Relaxed surfaces of SmO3H3 (P63/m)

Miller indices refer to the conventional cell with roughly a = 6.4 Å, c = 3.7 Å. A slab's termination, or an adsorbate's site, needn't be the most stable one. Unless it was free, the lattice is the bulk crystal's, which may come from another functional.

A (10-10) slab (12 H, 12 O and 4 Sm atoms), relaxed in r2SCAN+rVV10:
28
Lattice="3.6402 0 0 0 6.3248 0 0 0 25.5161" pbc="T T F"
H 2.73 1.793 7.248
O 2.73 2.627 7.724
H 2.73 5.13 7.988
H 0.91 0.215 8.726
O 2.73 4.913 8.925
Sm 0.91 3.177 9.174
O 0.91 0.82 9.472
O 2.73 2.511 10.692
Sm 2.73 0.057 10.915
O 0.91 4.728 11.033
H 2.73 3.222 11.342
H 0.91 4.531 11.977
H 0.91 1.884 12.07
O 0.91 0.959 12.336
O 2.73 5.366 13.18
H 2.73 4.441 13.447
H 2.73 1.794 13.54
H 0.91 3.103 14.174
O 2.73 1.597 14.483
Sm 0.91 6.268 14.601
O 0.91 3.813 14.824
O 2.73 5.505 16.044
Sm 2.73 3.148 16.343
O 0.91 1.412 16.591
H 2.73 6.11 16.79
H 0.91 1.194 17.528
O 0.91 3.698 17.792
H 0.91 4.532 18.268

A (11-20) slab (24 H, 24 O and 8 Sm atoms), relaxed in r2SCAN+rVV10:
56
Lattice="3.6402 0 0 0 10.9549 0 0 0 28.6825" pbc="T T F"
H 2.73 7.07 7.241
H 0.91 4.912 7.696
O 2.73 7.52 8.089
O 0.91 5.042 8.648
H 0.91 1.474 8.683
O 0.91 2.434 8.685
H 2.73 9.464 9.508
Sm 0.91 7.233 9.614
Sm 2.73 3.626 9.663
O 2.73 8.878 10.272
O 2.73 5.909 10.582
H 2.73 0.821 10.773
H 0.91 10.278 10.924
O 2.73 1.722 11.108
O 0.91 3.799 11.299
H 0.91 4.733 11.529
H 2.73 6.211 11.497
O 0.91 10.508 11.858
O 0.91 7.643 12.02
H 0.91 7.006 12.743
Sm 0.91 1.816 12.76
H 2.73 3.981 12.783
Sm 2.73 9.153 12.761
O 2.73 3.322 13.484
O 2.73 0.447 13.73
H 0.91 4.715 14.043
H 2.73 6.234 14.05
O 2.73 7.178 14.244
O 0.91 9.254 14.439
H 2.73 0.762 14.639
H 0.91 10.198 14.633
O 0.91 5.03 14.953
O 0.91 2.155 15.198
H 0.91 1.496 15.9
Sm 2.73 3.661 15.923
Sm 0.91 7.28 15.922
H 2.73 9.426 15.939
O 2.73 8.789 16.663
O 2.73 5.924 16.825
H 2.73 0.745 17.154
H 0.91 10.222 17.185
O 2.73 1.679 17.384
O 0.91 3.756 17.574
H 2.73 6.155 17.759
H 0.91 4.656 17.909
O 0.91 10.523 18.1
O 0.91 7.554 18.411
Sm 0.91 1.852 19.019
Sm 2.73 9.199 19.068
H 0.91 6.968 19.175
O 2.73 0.435 20.034
O 2.73 3.044 19.998
H 2.73 4.004 20
O 0.91 8.912 20.593
H 2.73 0.566 20.987
H 0.91 9.362 21.441

A (10-11) slab (24 H, 24 O and 8 Sm atoms), relaxed in r2SCAN+rVV10:
56
Lattice="6.3248 0 0 3.1624 6.5767 0 0 0 28.2668" pbc="T T F"
H 1.358 0.139 7.38
H 2.028 2.756 7.715
O 4.516 6.51 8.318
O 2.663 2.859 8.429
H 6.533 4.931 8.516
O 7.206 5.464 8.946
H 6.19 1.119 9.401
Sm 3.092 4.992 9.434
Sm 3.109 0.933 9.811
O 5.535 0.793 10.032
H 4.99 2.811 10.569
O 4.105 3.19 10.622
H 7.475 2.817 10.687
O 4.781 5.96 10.932
O 1.495 2.115 11.249
H 5.051 5.114 11.306
H 7.577 5.148 11.504
O 8.508 4.924 11.617
O 3.849 0.751 12.133
Sm 6.305 0.512 12.359
H 3.152 0.24 12.559
H 6.284 3.281 12.642
Sm 3.157 3.011 12.86
O 5.599 2.763 13.078
O 4.095 5.178 13.643
H 5.014 4.892 13.685
O 1.656 1.386 13.932
H 7.632 4.938 13.855
O 7.831 4.126 14.335
H 1.855 0.575 14.412
O 5.392 0.335 14.624
H 4.473 0.621 14.582
O 3.888 2.749 15.189
Sm 6.331 2.502 15.406
H 3.203 2.231 15.625
H 6.335 5.273 15.708
Sm 3.182 5 15.908
O 5.638 4.761 16.134
O 0.98 0.588 16.65
H 1.91 0.364 16.763
H 4.436 0.398 16.961
O 1.667 3.397 17.018
O 7.869 6.129 17.335
O 5.382 2.322 17.645
H 2.012 2.695 17.58
H 4.497 2.702 17.698
O 3.952 4.72 18.235
Sm 6.378 4.58 18.455
Sm 6.395 0.52 18.833
H 3.298 4.393 18.866
O 2.281 0.049 19.321
H 2.954 0.582 19.751
O 6.824 2.653 19.838
O 8.133 5.579 19.949
H 7.459 2.757 20.552
H 8.129 5.373 20.887

A (21-30) slab (30 H, 30 O and 10 Sm atoms), relaxed in r2SCAN+rVV10:
70
Lattice="3.6402 0 0 0 16.7339 0 0 0 27.677" pbc="T T F"
H 2.73 1.451 7.606
H 0.91 15.944 7.672
H 0.91 12.402 8.062
O 0.91 13.349 8.22
O 2.73 1.736 8.523
O 0.91 15.918 8.633
Sm 2.73 14.349 9.391
H 0.91 9.757 9.79
Sm 0.91 1.175 9.966
H 2.73 11.391 9.957
H 0.91 6.39 10.243
H 2.73 3.395 10.292
O 0.91 7.338 10.4
O 2.73 12.207 10.463
O 0.91 9.894 10.743
O 2.73 16.426 10.68
O 2.73 2.671 10.927
O 0.91 14.209 11.045
H 0.91 15.085 11.443
Sm 2.73 8.347 11.58
H 2.73 16.556 11.635
H 0.91 3.931 11.863
H 2.73 5.409 12.112
Sm 0.91 11.967 12.083
O 0.91 1.12 12.392
H 2.73 14.077 12.546
O 2.73 6.217 12.634
O 0.91 3.959 12.824
O 2.73 10.45 12.775
H 0.91 0.342 12.959
O 2.73 13.297 13.111
O 0.91 8.226 13.246
Sm 2.73 2.435 13.427
H 0.91 9.123 13.599
H 2.73 10.601 13.727
H 0.91 14.499 13.95
H 2.73 15.978 14.078
Sm 0.91 5.932 14.25
O 2.73 0.141 14.431
O 0.91 11.803 14.566
H 2.73 8.025 14.718
O 2.73 4.408 14.853
O 0.91 14.651 14.902
O 0.91 2.15 15.043
H 0.91 11.024 15.131
O 2.73 7.246 15.285
H 0.91 2.958 15.565
Sm 2.73 13.134 15.594
H 2.73 4.436 15.814
H 0.91 8.544 16.042
Sm 0.91 0.02 16.097
H 2.73 10.015 16.234
O 2.73 10.892 16.632
O 0.91 5.696 16.75
O 2.73 15.206 16.934
O 0.91 8.674 16.997
O 0.91 12.894 17.214
O 2.73 1.029 17.276
H 2.73 1.976 17.434
H 0.91 4.972 17.385
Sm 2.73 7.192 17.711
H 0.91 13.71 17.72
H 2.73 15.344 17.887
Sm 0.91 10.752 18.286
O 2.73 9.183 19.044
O 0.91 6.63 19.154
O 2.73 11.752 19.456
H 2.73 12.699 19.615
H 2.73 9.156 20.005
H 0.91 6.916 20.071

A (12-30) slab (30 H, 30 O and 10 Sm atoms), relaxed in r2SCAN+rVV10:
70
Lattice="3.6402 0 0 0 16.7339 0 0 0 27.6946" pbc="T T F"
H 2.73 12.438 7.114
O 2.73 13.057 7.847
H 0.91 10.41 7.985
O 0.91 10.743 8.887
H 2.73 15.326 8.944
H 2.73 1.672 9.157
O 0.91 8.203 9.433
Sm 0.91 13.083 9.394
H 0.91 7.261 9.62
O 2.73 14.802 9.751
O 2.73 2.288 9.894
H 0.91 16.404 10.082
Sm 2.73 9.563 10.162
O 2.73 11.972 10.606
H 2.73 4.505 10.886
O 0.91 0.006 10.982
Sm 0.91 2.337 11.446
H 2.73 12.448 11.443
O 2.73 4.077 11.749
O 0.91 13.937 11.689
H 2.73 7.025 11.76
O 0.91 10.051 11.754
H 0.91 11.013 11.776
O 2.73 7.971 11.932
H 0.91 5.577 12.128
Sm 2.73 15.558 12.108
H 0.91 13.459 12.526
O 2.73 1.225 12.669
O 0.91 5.974 13.004
H 2.73 10.453 13.177
H 2.73 1.697 13.508
Sm 0.91 8.334 13.541
O 0.91 3.206 13.7
O 0.91 15.974 13.741
H 0.91 0.203 13.775
H 2.73 12.945 13.919
O 2.73 9.942 13.994
O 2.73 13.908 13.954
Sm 2.73 4.814 14.154
H 0.91 11.451 14.187
H 0.91 2.695 14.517
O 2.73 7.174 14.691
O 0.91 11.923 15.026
H 2.73 16.423 15.169
H 2.73 7.571 15.567
Sm 0.91 14.324 15.586
O 0.91 5.177 15.763
H 2.73 2.135 15.918
O 2.73 3.097 15.941
H 0.91 6.123 15.935
O 0.91 9.071 15.946
O 2.73 15.945 16.006
Sm 2.73 10.811 16.248
H 0.91 0.701 16.251
O 2.73 13.142 16.712
H 0.91 8.643 16.809
O 0.91 1.177 17.089
Sm 0.91 3.585 17.532
H 2.73 13.478 17.612
O 0.91 10.86 17.801
O 0.91 15.08 17.943
H 2.73 5.887 18.074
Sm 2.73 0.065 18.301
O 2.73 4.945 18.262
H 0.91 11.476 18.537
O 2.73 2.405 18.808
H 0.91 14.556 18.751
H 2.73 2.739 19.709
O 0.91 0.091 19.848
H 0.91 0.71 20.581
